Relaxed structures: Fm-3m LiF(100) on R-3m B6O(10-11)

6 cells of LiF(100) on 2 of B6O(10-11), with [011] along [1-210]; the film is strained by +3.9% and −4.2% in the plane and +0.1% along its normal. The learned potential PET-MAD placed the film on the substrate, for up to three pairs of terminations. DFT then relaxed up to 6 Å on each side of the interface, with the rest of the substrate held and the rest of the film rigid, and the same atoms of each slab alone.

The interface (96 B, 54 F, 54 Li and 16 O atoms), relaxed in r2SCAN+rVV10:
220
Lattice="-2.8132 4.5773 0 -7.4477 -4.5773 0 0 0 48" pbc="T T F"
O -9.608 0.4 6.707
O -4.478 0.4 6.707
B -7.518 -1.468 7.018
B -2.387 -1.468 7.018
B -6.569 2.268 7.011
B -1.438 2.268 7.011
B -7.421 -3.157 7.425
B -8.981 -0.62 7.424
B -3.85 -0.62 7.424
B -5.104 1.421 7.425
B -6.461 -1.87 8.31
B -4.801 -1.899 8.322
B -7.401 -0.343 8.31
B -2.271 -0.343 8.31
B -6.676 1.151 8.322
B -1.545 1.151 8.322
B -4.144 2.707 8.31
B -2.483 2.679 8.322
B -7.471 -3.1 9.195
B -8.954 -0.689 9.196
B -3.823 -0.689 9.196
B -5.154 1.477 9.195
B -7.457 -1.43 9.715
B -2.327 -1.43 9.715
B -3.848 -2.364 9.751
B -1.53 2.213 9.751
O -9.581 0.417 9.963
O -4.45 0.417 9.963
O -6.816 -1.036 11.004
O -1.685 -1.036 11.004
B -6.129 -3.767 11.24
B -4.589 -2.821 11.198
B -3.811 0.811 11.24
B -2.272 1.757 11.198
B -6.107 -2.096 11.773
B -7.442 0.076 11.773
B -2.311 0.076 11.773
B -3.789 2.481 11.773
B -4.589 -1.776 12.64
B -6.47 1.285 12.64
B -1.34 1.285 12.64
B -2.272 2.801 12.64
B -7.1 -3.319 12.659
B -8.981 -0.258 12.659
B -3.85 -0.258 12.659
B -4.782 1.258 12.659
B -6.129 -2.11 13.526
B -7.463 0.062 13.526
B -2.333 0.062 13.526
B -3.811 2.468 13.526
B -6.168 -3.791 14.1
B -4.628 -2.845 14.059
B -3.85 0.787 14.1
B -2.311 1.733 14.059
O -6.754 -0.998 14.294
O -1.624 -0.998 14.294
O -4.003 -2.46 15.354
O -1.685 2.117 15.354
B -6.906 -4.245 15.548
B -4.589 0.333 15.548
B -6.129 -0.613 15.59
B -0.998 -0.613 15.59
B -4.628 -1.348 16.123
B -6.107 1.057 16.123
B -0.976 1.057 16.123
B -2.311 3.229 16.123
B -6.906 -3.2 16.99
B -6.168 -1.682 17.009
B -7.1 -0.166 17.009
B -1.969 -0.166 17.009
B -8.788 -0.139 16.99
B -3.657 -0.139 16.99
B -4.589 1.377 16.99
B -3.85 2.895 17.009
B -4.65 -1.362 17.876
B -6.129 1.044 17.876
B -0.998 1.044 17.876
B -2.333 3.215 17.876
B -6.945 -4.269 18.409
B -4.628 0.309 18.409
B -6.168 -0.638 18.45
B -1.037 -0.638 18.45
O -3.941 -2.422 18.645
O -1.624 2.155 18.645
O -6.322 -3.873 19.699
O -3.989 0.701 19.68
B -8.445 -2.034 19.936
B -3.312 -2.035 19.94
B -6.908 -1.088 19.896
B -1.774 -1.09 19.915
B -6.949 -2.764 20.482
B -8.431 -0.362 20.453
B -3.296 -0.355 20.459
B -4.618 1.792 20.464
B -6.925 -0.043 21.322
B -1.964 2.997 21.335
B -5.984 -1.558 21.353
B -4.303 -1.581 21.354
B -1.772 -0.031 21.354
B -6.17 1.451 21.35
B -1.032 1.482 21.36
B -3.642 3.009 21.352
B -8.464 -0.315 22.192
B -3.32 -0.33 22.205
B -4.606 1.748 22.215
B -6.931 -2.804 22.253
B -6.035 2.589 22.631
B -8.449 -2.005 22.738
B -6.954 -1.066 22.747
B -4.69 3.413 22.733
O -9.125 0.695 22.987
O -3.953 0.711 22.963
Li -2.836 4.094 23.93
F -6.512 -0.58 24.017
F -1.604 2.366 24.058
Li -3.583 0.402 24.745
Li -7.03 1.496 25.141
Li -7.826 -2.918 25.501
F -1.003 -0.055 25.464
Li -4.812 2.918 25.462
F -6.027 -2.761 25.577
F -3.766 -1.256 25.571
Li -5.558 -0.939 25.614
F -5.148 1.047 25.577
F -8.152 -2.438 27.323
Li -1.198 0.164 27.448
Li -6.125 -2.888 27.478
Li -3.686 -1.286 27.53
F -5.698 -0.913 27.529
Li -5.08 1.001 27.503
F -4.54 2.882 27.518
F -9.506 -0.188 27.628
F -3.113 0.633 27.556
F -7.048 1.332 27.574
Li -7.627 -0.534 27.694
Li -2.611 2.51 27.656
F -6.192 -2.831 29.528
F -3.697 -1.309 29.525
Li -5.634 -0.929 29.532
Li -9.545 -0.154 29.547
F -1.208 0.22 29.534
Li -3.153 0.59 29.517
F -5.096 0.98 29.536
Li -7.039 1.369 29.527
Li -4.571 2.886 29.531
Li -8.115 -2.481 29.576
F -7.59 -0.572 29.566
F -2.606 2.498 29.555
Li -6.182 -2.841 31.525
F -8.127 -2.46 31.525
Li -3.699 -1.315 31.525
F -5.644 -0.934 31.525
Li -7.589 -0.553 31.525
F -9.533 -0.171 31.525
Li -1.217 0.21 31.525
F -3.161 0.592 31.525
Li -5.106 0.973 31.525
F -7.051 1.355 31.525
Li -2.623 2.499 31.525
F -4.568 2.88 31.525
F -6.182 -2.841 33.511
Li -8.127 -2.46 33.511
F -3.699 -1.315 33.511
Li -5.644 -0.934 33.511
F -7.589 -0.553 33.511
Li -9.533 -0.171 33.511
F -1.217 0.21 33.511
Li -3.161 0.592 33.511
F -5.106 0.973 33.511
Li -7.051 1.355 33.511
F -2.623 2.499 33.511
Li -4.568 2.88 33.511
Li -6.182 -2.841 35.497
F -8.127 -2.46 35.497
Li -3.699 -1.315 35.497
F -5.644 -0.934 35.497
Li -7.589 -0.553 35.497
F -9.533 -0.171 35.497
Li -1.217 0.21 35.497
F -3.161 0.592 35.497
Li -5.106 0.973 35.497
F -7.051 1.355 35.497
Li -2.623 2.499 35.497
F -4.568 2.88 35.497
F -6.182 -2.841 37.482
Li -8.127 -2.46 37.482
F -3.699 -1.315 37.482
Li -5.644 -0.934 37.482
F -7.589 -0.553 37.482
Li -9.533 -0.171 37.482
F -1.217 0.21 37.482
Li -3.161 0.592 37.482
F -5.106 0.973 37.482
Li -7.051 1.355 37.482
F -2.623 2.499 37.482
Li -4.568 2.88 37.482
Li -6.177 -2.841 39.478
F -8.126 -2.46 39.469
Li -3.695 -1.315 39.478
F -5.643 -0.935 39.469
Li -7.584 -0.552 39.478
F -9.532 -0.172 39.469
Li -1.212 0.211 39.478
F -3.16 0.591 39.469
Li -5.101 0.974 39.478
F -7.05 1.354 39.469
Li -2.619 2.499 39.478
F -4.567 2.88 39.469
Li -8.124 -2.463 41.411
Li -5.642 -0.937 41.411
Li -9.531 -0.175 41.411
Li -3.159 0.588 41.411
Li -7.048 1.351 41.411
Li -4.566 2.877 41.411
F -6.18 -2.841 41.492
F -3.697 -1.315 41.492
F -7.586 -0.552 41.492
F -1.214 0.211 41.492
F -5.104 0.974 41.492
F -2.621 2.499 41.492

The strained slab of Fm-3m LiF(100) alone (54 F and 54 Li atoms), relaxed in r2SCAN+rVV10:
108
Lattice="-2.8132 4.5773 0 -7.4477 -4.5773 0 0 0 30.24" pbc="T T F"
F -6.058 -2.822 7.151
Li -8.003 -2.442 7.21
F -3.576 -1.296 7.151
Li -5.52 -0.916 7.21
F -7.465 -0.533 7.151
Li -9.41 -0.153 7.21
F -1.093 0.23 7.151
Li -3.038 0.61 7.21
F -4.982 0.993 7.151
Li -6.927 1.373 7.21
F -2.5 2.518 7.151
Li -4.444 2.898 7.21
Li -6.059 -2.822 9.151
F -8.003 -2.44 9.162
Li -3.577 -1.296 9.151
F -5.521 -0.914 9.162
Li -7.466 -0.534 9.151
F -9.41 -0.151 9.162
Li -1.094 0.229 9.151
F -3.038 0.612 9.162
Li -4.983 0.992 9.151
F -6.927 1.375 9.162
Li -2.501 2.518 9.151
F -4.445 2.9 9.162
F -6.059 -2.821 11.148
Li -8.005 -2.44 11.148
F -3.577 -1.295 11.148
Li -5.522 -0.914 11.148
F -7.466 -0.532 11.148
Li -9.411 -0.152 11.148
F -1.094 0.231 11.148
Li -3.039 0.611 11.148
F -4.983 0.994 11.148
Li -6.928 1.374 11.148
F -2.501 2.52 11.148
Li -4.446 2.9 11.148
Li -6.06 -2.82 13.136
F -8.005 -2.439 13.136
Li -3.577 -1.294 13.136
F -5.522 -0.913 13.136
Li -7.467 -0.531 13.136
F -9.411 -0.15 13.136
Li -1.095 0.232 13.136
F -3.04 0.613 13.136
Li -4.984 0.994 13.136
F -6.929 1.376 13.136
Li -2.502 2.52 13.136
F -4.446 2.902 13.136
F -6.06 -2.82 15.122
Li -8.005 -2.439 15.122
F -3.577 -1.294 15.122
Li -5.522 -0.913 15.122
F -7.467 -0.531 15.122
Li -9.411 -0.15 15.122
F -1.095 0.232 15.122
Li -3.04 0.613 15.122
F -4.984 0.994 15.122
Li -6.929 1.376 15.122
F -2.502 2.52 15.122
Li -4.446 2.902 15.122
Li -6.06 -2.82 17.107
F -8.005 -2.439 17.107
Li -3.577 -1.294 17.107
F -5.522 -0.913 17.107
Li -7.467 -0.531 17.107
F -9.411 -0.15 17.107
Li -1.095 0.232 17.107
F -3.04 0.613 17.107
Li -4.984 0.994 17.107
F -6.929 1.376 17.107
Li -2.502 2.52 17.107
F -4.446 2.902 17.107
F -6.06 -2.82 19.093
Li -8.005 -2.439 19.093
F -3.577 -1.294 19.093
Li -5.522 -0.913 19.093
F -7.467 -0.531 19.093
Li -9.411 -0.15 19.093
F -1.095 0.232 19.093
Li -3.04 0.613 19.093
F -4.984 0.994 19.093
Li -6.929 1.376 19.093
F -2.502 2.52 19.093
Li -4.446 2.902 19.093
Li -6.056 -2.819 21.088
F -8.004 -2.439 21.08
Li -3.573 -1.294 21.088
F -5.521 -0.913 21.08
Li -7.462 -0.531 21.088
F -9.41 -0.15 21.08
Li -1.09 0.232 21.088
F -3.039 0.612 21.08
Li -4.98 0.995 21.088
F -6.928 1.375 21.08
Li -2.497 2.521 21.088
F -4.445 2.901 21.08
Li -8.002 -2.442 23.021
Li -5.52 -0.916 23.021
Li -9.409 -0.153 23.021
Li -3.037 0.61 23.021
Li -6.926 1.373 23.021
Li -4.444 2.898 23.021
F -6.058 -2.82 23.103
F -3.575 -1.294 23.103
F -7.464 -0.531 23.103
F -1.093 0.232 23.103
F -4.982 0.995 23.103
F -2.499 2.521 23.103
